Relaxed structures from a DFT study of Ti on Si's site at the Frank partial of interstitial type in Si (Fd-3m)

They can include metastable forms and reference structures, such as a clean host or a free molecule. Learned potentials proposed many of the starting structures, and made any amorphous part.

The defect in the dipole's cell (Si623Ti, charge +2, net moment 0.4 μB), relaxed in r2SCAN:
624
Lattice="20.0514 -20.3168 -0.0005 20.2121 20.3168 -0.0013 0 0 15.3992" pbc="T T T"
Si 25.362 -12.394 0.022
Si 18.659 -9.751 0.021
Si 14.132 -9.151 0.009
Si 20.909 -9.004 0.039
Si 14.144 -6.761 0.045
Si 30.045 6.536 0.015
Si 25.578 6.783 0.036
Si 18.805 9.021 0.035
Si 25.592 9.177 0
Si 21.053 9.771 0.015
Si 14.338 12.395 0.015
Si 25.378 -10.05 0.055
Si 27.665 -9.526 0.095
Si 27.661 -7.143 0.104
Si 20.934 -6.652 0.075
Si 29.928 -6.572 0.106
Si 23.216 -5.966 0.091
Si 16.381 -5.89 0.067
Si 29.956 -4.176 0.119
Si 23.263 -3.587 0.127
Si 16.392 -3.511 0.115
Si 25.558 -2.881 0.143
Si 11.804 -2.81 0.121
Si 18.673 -2.734 0.122
Si 21.055 2.751 0.119
Si 27.953 2.831 0.125
Si 23.337 3.531 0.108
Si 16.463 3.603 0.134
Si 23.343 5.911 0.061
Si 16.504 5.978 0.095
Si 9.78 6.556 0.128
Si 18.784 6.669 0.073
Si 12.048 7.135 0.113
Si 12.043 9.518 0.093
Si 14.329 10.05 0.053
Si 18.726 -0.363 0.184
Si 21.006 0.379 0.18
Si 14.174 2.894 0.164
Si 9.761 4.158 0.176
Si 25.545 -0.45 0.251
Si 27.855 0.245 0.314
Si 14.181 0.474 0.276
Si 11.917 -0.295 0.427
Ti 30.335 1.585 1.292
Si 8.291 -1.338 1.472
Si 6.002 -1.136 1.6
Si 35.728 -1.863 1.748
Si 33.607 -0.957 1.676
Si 5.938 1.127 1.663
Si 33.033 1.321 1.746
Si 3.825 1.957 1.744
Si 37.76 1.98 1.74
Si 22.072 18.349 1.736
Si 19.703 -19.144 1.758
Si 17.566 -15.994 1.846
Si 6.385 -4.769 1.841
Si 8.502 -3.633 1.841
Si 22.126 16.007 1.836
Si 19.923 19.163 1.755
Si 24.118 -16.061 1.876
Si 19.761 -15.199 1.862
Si 26.445 -13.253 1.946
Si 13.133 -13.097 1.886
Si 19.761 -12.866 1.903
Si 15.315 -12.179 1.899
Si 21.997 -12.137 1.923
Si 15.302 -9.833 1.932
Si 10.82 -9.564 1.897
Si 10.864 -7.184 1.891
Si 33.322 -4.746 1.893
Si 35.593 -4.189 1.867
Si 31.494 3.704 1.894
Si 6.365 4.737 1.903
Si 33.48 4.927 1.855
Si 28.85 7.21 1.904
Si 22.203 9.031 1.942
Si 28.903 9.596 1.892
Si 24.432 9.886 1.921
Si 17.706 12.157 1.916
Si 24.436 12.245 1.885
Si 19.94 12.886 1.895
Si 13.256 13.246 1.942
Si 26.619 13.221 1.866
Si 19.929 15.219 1.853
Si 28.744 -10.445 2.024
Si 22.023 -9.8 1.961
Si 24.301 -9.172 1.981
Si 17.527 -8.994 1.95
Si 31.003 -7.501 2.022
Si 24.33 -6.804 2.012
Si 17.536 -6.637 1.988
Si 26.617 -6.184 2.031
Si 12.987 -6.023 1.973
Si 19.798 -5.87 2.004
Si 12.974 -3.588 2.036
Si 19.829 -3.509 2.042
Si 15.237 -2.732 2.048
Si 24.491 2.748 2.039
Si 19.899 3.53 2.04
Si 26.754 3.606 2.029
Si 19.927 5.894 2.001
Si 26.733 6.045 1.964
Si 13.115 6.203 2.042
Si 22.19 6.669 1.982
Si 15.396 6.823 2.016
Si 8.7 7.491 2.038
Si 15.416 9.186 1.98
Si 17.69 9.819 1.957
Si 10.961 10.435 2.02
Si 26.671 -3.764 2.059
Si 28.973 -3.136 2.073
Si 22.12 -2.783 2.054
Si 22.154 -0.408 2.109
Si 17.583 0.423 2.117
Si 17.609 2.799 2.061
Si 10.796 3.153 2.136
Si 13.078 3.797 2.079
Si 15.313 -0.338 2.173
Si 24.428 0.355 2.159
Si 28.96 -0.664 2.311
Si 10.875 0.716 2.427
Si 8.817 -0.068 3.335
Si 31.063 0.217 3.297
Si 5.023 -1.927 3.547
Si 34.512 1.946 3.497
Si 32.533 -1.604 3.627
Si 36.695 1.187 3.625
Si 7.14 1.595 3.583
Si 20.728 -18.34 3.684
Si 2.865 -1.158 3.651
Si 36.807 -1.126 3.656
Si 2.817 1.156 3.668
Si 18.897 18.362 3.676
Si 20.833 -15.998 3.782
Si 23.051 -15.261 3.803
Si 16.502 -15.217 3.788
Si 16.448 -12.893 3.822
Si 23.083 -12.946 3.844
Si 18.66 -12.089 3.835
Si 11.966 -10.208 3.828
Si 9.713 -6.535 3.806
Si 5.18 -4.217 3.756
Si 9.729 -4.144 3.79
Si 32.256 -3.894 3.822
Si 7.445 3.879 3.825
Si 30.051 4.149 3.76
Si 34.555 4.238 3.793
Si 30.021 6.558 3.797
Si 32.141 7.747 3.812
Si 25.591 9.179 3.849
Si 27.751 10.247 3.818
Si 21.054 12.112 3.822
Si 27.792 12.615 3.796
Si 23.267 12.919 3.806
Si 16.613 12.971 3.83
Si 23.223 15.241 3.766
Si 16.629 15.292 3.781
Si 18.85 16.018 3.771
Si 25.364 -12.391 3.871
Si 25.38 -10.046 3.905
Si 18.664 -9.747 3.872
Si 27.666 -9.521 3.944
Si 14.131 -9.148 3.86
Si 20.913 -9.001 3.889
Si 14.144 -6.758 3.896
Si 20.938 -6.65 3.924
Si 23.219 -5.964 3.94
Si 16.381 -5.889 3.917
Si 27.957 2.826 3.939
Si 23.342 5.913 3.91
Si 16.505 5.978 3.944
Si 18.784 6.669 3.923
Si 25.576 6.785 3.888
Si 18.805 9.021 3.884
Si 12.043 9.519 3.943
Si 21.054 9.77 3.863
Si 14.329 10.048 3.904
Si 14.34 12.392 3.866
Si 27.662 -7.136 3.955
Si 29.926 -6.558 3.956
Si 29.945 -4.155 3.994
Si 23.267 -3.588 3.973
Si 16.393 -3.511 3.965
Si 25.561 -2.885 3.993
Si 11.804 -2.81 3.971
Si 18.674 -2.733 3.971
Si 18.728 -0.362 4.032
Si 21.008 0.38 4.025
Si 21.055 2.751 3.968
Si 14.174 2.893 4.013
Si 23.335 3.533 3.957
Si 16.463 3.603 3.983
Si 9.761 4.157 4.027
Si 9.78 6.556 3.978
Si 12.047 7.135 3.963
Si 25.591 -0.468 4.088
Si 14.18 0.473 4.126
Si 27.88 0.307 4.201
Si 11.915 -0.294 4.277
Si 8.289 -1.338 5.323
Si 31.432 1.396 5.372
Si 6 -1.137 5.451
Si 33.74 -1.09 5.54
Si 5.934 1.125 5.514
Si 33.712 1.177 5.494
Si 19.689 -19.141 5.594
Si 35.841 -1.944 5.593
Si 3.821 1.957 5.594
Si 37.743 1.986 5.567
Si 22.065 18.351 5.582
Si 19.913 19.163 5.599
Si 24.117 -16.061 5.726
Si 17.577 -15.99 5.705
Si 19.77 -15.2 5.717
Si 13.101 -13.179 5.732
Si 15.283 -12.211 5.748
Si 10.817 -9.56 5.75
Si 10.863 -7.182 5.742
Si 6.386 -4.769 5.691
Si 33.341 -4.739 5.75
Si 35.633 -4.245 5.719
Si 8.503 -3.633 5.691
Si 31.227 3.685 5.708
Si 33.335 4.816 5.704
Si 28.864 7.203 5.738
Si 28.905 9.59 5.737
Si 24.436 12.244 5.735
Si 19.942 12.884 5.743
Si 26.618 13.221 5.717
Si 19.93 15.216 5.699
Si 22.126 16.008 5.684
Si 26.445 -13.252 5.795
Si 19.763 -12.868 5.755
Si 21.997 -12.141 5.773
Si 15.288 -9.856 5.782
Si 22.019 -9.805 5.811
Si 24.295 -9.181 5.832
Si 17.516 -9.006 5.799
Si 17.532 -6.645 5.838
Si 12.986 -6.022 5.824
Si 6.364 4.737 5.752
Si 19.927 5.893 5.85
Si 26.742 6.045 5.811
Si 22.19 6.669 5.832
Si 22.204 9.031 5.791
Si 15.418 9.185 5.83
Si 17.691 9.822 5.804
Si 24.432 9.886 5.771
Si 17.706 12.16 5.759
Si 13.259 13.251 5.79
Si 28.745 -10.443 5.872
Si 31.005 -7.494 5.871
Si 24.317 -6.817 5.863
Si 26.598 -6.203 5.884
Si 19.796 -5.874 5.852
Si 26.637 -3.796 5.914
Si 12.973 -3.588 5.886
Si 19.829 -3.511 5.89
Si 22.121 -2.783 5.901
Si 15.236 -2.732 5.897
Si 22.162 -0.407 5.947
Si 24.503 2.748 5.878
Si 17.609 2.798 5.91
Si 19.899 3.53 5.889
Si 26.768 3.609 5.864
Si 13.078 3.795 5.929
Si 13.115 6.202 5.891
Si 15.397 6.822 5.867
Si 8.7 7.492 5.887
Si 10.962 10.44 5.868
Si 28.914 -3.153 5.953
Si 15.313 -0.337 6.022
Si 17.583 0.423 5.964
Si 24.441 0.352 5.986
Si 10.796 3.152 5.986
Si 28.843 -0.713 6.233
Si 10.871 0.715 6.279
Si 8.811 -0.067 7.188
Si 30.871 0.07 7.181
Si 5.019 -1.929 7.397
Si 7.13 1.594 7.437
Si 20.713 -18.342 7.532
Si 32.542 -1.586 7.451
Si 2.861 -1.159 7.499
Si 36.831 -1.138 7.523
Si 2.806 1.156 7.516
Si 36.804 1.176 7.52
Si 34.66 1.957 7.452
Si 18.917 18.353 7.536
Si 20.835 -16.001 7.636
Si 16.48 -15.214 7.629
Si 5.181 -4.22 7.607
Si 9.728 -4.143 7.641
Si 29.973 4.184 7.64
Si 34.526 4.248 7.622
Si 27.794 12.611 7.646
Si 23.224 15.24 7.615
Si 16.647 15.269 7.647
Si 18.862 16.01 7.625
Si 23.052 -15.265 7.656
Si 16.443 -12.894 7.669
Si 23.082 -12.95 7.696
Si 25.362 -12.395 7.721
Si 18.655 -12.091 7.683
Si 11.966 -10.218 7.674
Si 18.659 -9.751 7.721
Si 14.127 -9.153 7.709
Si 20.907 -9.005 7.739
Si 14.143 -6.762 7.745
Si 9.712 -6.535 7.657
Si 32.257 -3.876 7.664
Si 7.443 3.878 7.674
Si 30.003 6.571 7.663
Si 25.579 6.784 7.734
Si 32.134 7.736 7.656
Si 18.807 9.021 7.732
Si 25.592 9.177 7.699
Si 21.056 9.769 7.714
Si 27.753 10.243 7.666
Si 21.055 12.111 7.673
Si 14.341 12.393 7.715
Si 23.269 12.917 7.657
Si 16.62 12.955 7.687
Si 25.378 -10.05 7.755
Si 27.664 -9.525 7.794
Si 27.66 -7.143 7.805
Si 20.931 -6.655 7.774
Si 29.925 -6.564 7.809
Si 23.21 -5.97 7.79
Si 16.379 -5.892 7.766
Si 29.944 -4.166 7.844
Si 23.254 -3.594 7.825
Si 16.392 -3.512 7.814
Si 25.54 -2.889 7.845
Si 11.804 -2.81 7.822
Si 18.673 -2.734 7.818
Si 21.057 2.751 7.814
Si 27.917 2.825 7.805
Si 23.339 3.53 7.8
Si 16.465 3.601 7.834
Si 23.345 5.911 7.758
Si 16.507 5.977 7.794
Si 9.779 6.555 7.827
Si 18.786 6.669 7.772
Si 12.047 7.134 7.811
Si 12.043 9.517 7.789
Si 14.329 10.048 7.752
Si 18.729 -0.363 7.877
Si 21.009 0.379 7.866
Si 14.176 2.893 7.863
Si 9.76 4.156 7.876
Si 25.534 -0.466 7.951
Si 14.181 0.473 7.975
Si 11.916 -0.295 8.126
Si 27.791 0.303 8.076
Si 8.282 -1.339 9.173
Si 31.376 1.358 9.16
Si 5.993 -1.137 9.302
Si 33.657 1.154 9.338
Si 35.836 -1.947 9.449
Si 33.728 -1.109 9.384
Si 5.918 1.125 9.368
Si 22.073 18.348 9.438
Si 19.721 -19.144 9.473
Si 17.564 -15.989 9.548
Si 6.386 -4.775 9.544
Si 8.5 -3.634 9.542
Si 3.799 1.953 9.453
Si 37.787 1.985 9.465
Si 31.207 3.654 9.53
Si 33.316 4.798 9.548
Si 22.131 16.006 9.536
Si 19.925 19.161 9.459
Si 24.117 -16.066 9.577
Si 19.76 -15.201 9.564
Si 26.443 -13.255 9.645
Si 13.093 -13.194 9.576
Si 19.759 -12.87 9.604
Si 15.274 -12.22 9.595
Si 21.993 -12.144 9.623
Si 15.282 -9.864 9.63
Si 10.817 -9.566 9.597
Si 17.511 -9.011 9.649
Si 10.863 -7.187 9.592
Si 33.334 -4.737 9.592
Si 35.629 -4.249 9.567
Si 6.363 4.734 9.602
Si 28.85 7.215 9.597
Si 22.206 9.03 9.643
Si 28.899 9.594 9.596
Si 24.436 9.883 9.625
Si 17.711 12.151 9.615
Si 24.437 12.242 9.588
Si 19.945 12.881 9.595
Si 26.623 13.211 9.572
Si 13.257 13.251 9.638
Si 19.937 15.213 9.554
Si 28.744 -10.448 9.722
Si 22.015 -9.809 9.66
Si 24.29 -9.186 9.681
Si 31.006 -7.508 9.716
Si 24.311 -6.823 9.711
Si 17.527 -6.65 9.687
Si 26.591 -6.212 9.731
Si 12.986 -6.025 9.673
Si 19.789 -5.879 9.702
Si 12.975 -3.59 9.736
Si 19.82 -3.516 9.74
Si 15.238 -2.732 9.747
Si 24.484 2.745 9.736
Si 19.905 3.53 9.74
Si 26.742 3.606 9.719
Si 19.931 5.895 9.701
Si 26.734 6.044 9.665
Si 13.115 6.202 9.74
Si 22.196 6.667 9.683
Si 15.397 6.82 9.715
Si 8.698 7.488 9.737
Si 15.418 9.183 9.678
Si 17.693 9.815 9.656
Si 10.962 10.431 9.716
Si 26.626 -3.806 9.758
Si 28.904 -3.17 9.796
Si 22.107 -2.788 9.752
Si 22.131 -0.412 9.804
Si 24.394 0.348 9.845
Si 17.587 0.423 9.813
Si 17.613 2.799 9.761
Si 10.796 3.152 9.835
Si 13.078 3.796 9.778
Si 15.315 -0.338 9.87
Si 28.82 -0.732 10.058
Si 10.874 0.715 10.127
Si 8.814 -0.067 11.033
Si 30.844 0.074 11.007
Si 5.017 -1.927 11.251
Si 32.52 -1.584 11.298
Si 7.135 1.595 11.279
Si 34.596 1.939 11.308
Si 20.7 -18.345 11.422
Si 2.858 -1.158 11.358
Si 36.828 -1.139 11.374
Si 2.797 1.156 11.389
Si 36.757 1.175 11.377
Si 18.914 18.354 11.39
Si 20.83 -16.003 11.483
Si 23.049 -15.267 11.503
Si 16.471 -15.222 11.476
Si 23.078 -12.952 11.545
Si 16.436 -12.9 11.515
Si 18.649 -12.096 11.532
Si 11.966 -10.222 11.522
Si 9.713 -6.537 11.507
Si 5.179 -4.217 11.458
Si 9.729 -4.145 11.49
Si 32.252 -3.878 11.511
Si 7.444 3.878 11.524
Si 29.979 4.16 11.474
Si 34.514 4.237 11.463
Si 30.01 6.552 11.506
Si 32.134 7.73 11.501
Si 27.761 10.23 11.533
Si 21.054 12.111 11.526
Si 27.797 12.603 11.506
Si 23.267 12.919 11.508
Si 16.62 12.954 11.537
Si 23.222 15.242 11.47
Si 16.646 15.269 11.493
Si 18.861 16.011 11.473
Si 25.36 -12.398 11.571
Si 25.374 -10.054 11.604
Si 18.655 -9.755 11.57
Si 27.661 -9.531 11.643
Si 14.126 -9.156 11.558
Si 20.903 -9.01 11.588
Si 14.143 -6.764 11.595
Si 20.926 -6.659 11.623
Si 23.204 -5.977 11.639
Si 16.378 -5.893 11.617
Si 27.921 2.804 11.639
Si 23.348 5.912 11.614
Si 16.506 5.978 11.644
Si 18.785 6.67 11.624
Si 25.586 6.78 11.593
Si 18.806 9.022 11.587
Si 25.596 9.174 11.556
Si 12.043 9.515 11.64
Si 21.055 9.769 11.565
Si 14.33 10.045 11.6
Si 14.342 12.389 11.561
Si 27.655 -7.15 11.652
Si 29.925 -6.584 11.651
Si 29.941 -4.194 11.676
Si 23.245 -3.601 11.673
Si 16.392 -3.513 11.665
Si 25.529 -2.903 11.691
Si 11.804 -2.811 11.671
Si 18.672 -2.735 11.671
Si 18.723 -0.363 11.733
Si 21 0.38 11.727
Si 21.058 2.752 11.672
Si 14.175 2.894 11.712
Si 23.342 3.532 11.661
Si 16.465 3.602 11.683
Si 9.76 4.156 11.726
Si 9.779 6.554 11.677
Si 12.047 7.133 11.662
Si 25.509 -0.481 11.789
Si 14.183 0.474 11.824
Si 27.76 0.276 11.893
Si 11.918 -0.295 11.975
Si 8.29 -1.337 13.021
Si 31.308 1.301 13.033
Si 6.002 -1.136 13.15
Si 33.718 -1.106 13.229
Si 5.939 1.126 13.215
Si 33.601 1.158 13.224
Si 19.649 -19.142 13.346
Si 35.826 -1.943 13.298
Si 3.827 1.956 13.298
Si 22.06 18.353 13.294
Si 19.906 19.163 13.319
Si 24.117 -16.061 13.426
Si 17.563 -15.997 13.391
Si 19.759 -15.207 13.41
Si 13.091 -13.199 13.422
Si 15.274 -12.222 13.443
Si 10.82 -9.568 13.446
Si 10.864 -7.187 13.441
Si 6.385 -4.768 13.391
Si 33.34 -4.748 13.428
Si 35.629 -4.246 13.412
Si 8.503 -3.632 13.391
Si 37.687 1.978 13.354
Si 31.213 3.619 13.364
Si 33.317 4.791 13.394
Si 24.436 12.244 13.437
Si 19.941 12.885 13.447
Si 26.618 13.222 13.418
Si 19.927 15.218 13.408
Si 22.122 16.01 13.388
Si 26.444 -13.253 13.495
Si 19.754 -12.875 13.452
Si 21.989 -12.149 13.472
Si 15.283 -9.864 13.48
Si 22.01 -9.814 13.51
Si 24.285 -9.194 13.531
Si 17.512 -9.011 13.499
Si 17.528 -6.65 13.538
Si 12.986 -6.025 13.523
Si 6.364 4.737 13.452
Si 26.751 6.034 13.525
Si 22.19 6.668 13.532
Si 28.887 7.165 13.468
Si 22.204 9.03 13.493
Si 15.417 9.186 13.53
Si 28.917 9.566 13.462
Si 17.69 9.823 13.509
Si 24.432 9.886 13.473
Si 17.704 12.162 13.472
Si 13.259 13.244 13.482
Si 28.744 -10.446 13.572
Si 31.007 -7.505 13.567
Si 24.302 -6.834 13.561
Si 26.579 -6.23 13.581
Si 19.792 -5.878 13.553
Si 26.605 -3.833 13.604
Si 12.974 -3.589 13.586
Si 19.825 -3.514 13.592
Si 28.879 -3.23 13.617
Si 22.115 -2.786 13.604
Si 15.236 -2.732 13.597
Si 24.503 2.745 13.596
Si 17.609 2.799 13.611
Si 19.899 3.53 13.591
Si 26.779 3.595 13.562
Si 13.079 3.796 13.628
Si 19.927 5.893 13.551
Si 13.115 6.203 13.591
Si 15.397 6.822 13.565
Si 8.699 7.49 13.587
Si 10.963 10.432 13.568
Si 22.14 -0.41 13.659
Si 15.313 -0.338 13.722
Si 17.583 0.423 13.666
Si 24.41 0.352 13.698
Si 10.797 3.152 13.685
Si 28.789 -0.822 13.815
Si 10.877 0.716 13.976
Si 30.762 -0.087 14.836
Si 8.819 -0.068 14.884
Si 5.024 -1.927 15.097
Si 32.52 -1.616 15.136
Si 7.144 1.595 15.132
Si 20.727 -18.341 15.241
Si 2.867 -1.158 15.202
Si 36.793 -1.129 15.234
Si 2.817 1.156 15.22
Si 18.887 18.364 15.248
Si 20.831 -16 15.333
Si 16.488 -15.227 15.32
Si 5.179 -4.217 15.306
Si 9.729 -4.144 15.339
Si 36.614 1.18 15.277
Si 34.394 1.922 15.272
Si 34.534 4.228 15.295
Si 27.793 12.613 15.346
Si 23.222 15.242 15.316
Si 18.846 16.019 15.328
Si 23.05 -15.262 15.354
Si 16.438 -12.901 15.363
Si 23.081 -12.948 15.394
Si 18.651 -12.094 15.38
Si 11.967 -10.212 15.373
Si 9.713 -6.535 15.355
Si 32.271 -3.902 15.351
Si 7.445 3.88 15.373
Si 30.079 4.109 15.365
Si 32.153 7.739 15.356
Si 27.752 10.245 15.368
Si 21.053 12.112 15.374
Si 23.266 12.92 15.356
Si 16.612 12.973 15.396
Si 16.626 15.294 15.358
